Relaxed crystal structures

GaMoN2 (P63mc), relaxed in r2SCAN:
{"group": "P6_3mc", "cell": {"a": 2.9, "c": 11.893}, "sites": [["Ga", "2b", "1/3", "2/3", 0], ["Mo", "2b", "1/3", "2/3", 0.2337], ["N", "2b", "1/3", "2/3", 0.6189], ["N", "2b", "1/3", "2/3", 0.8363]]}

Ta3MoN2 (P4mm), relaxed in r2SCAN:
{"group": "P4mm", "cell": {"a": 3.107, "c": 7.896}, "sites": [["Ta", "1a", 0, 0, 0.161], ["Mo", "1a", 0, 0, 0.5998], ["N", "1a", 0, 0, 0.877], ["Ta", "1b", 0.5, 0.5, 0.8295], ["Ta", "1b", 0.5, 0.5, 0.4029], ["N", "1b", 0.5, 0.5, 0.1153]]}
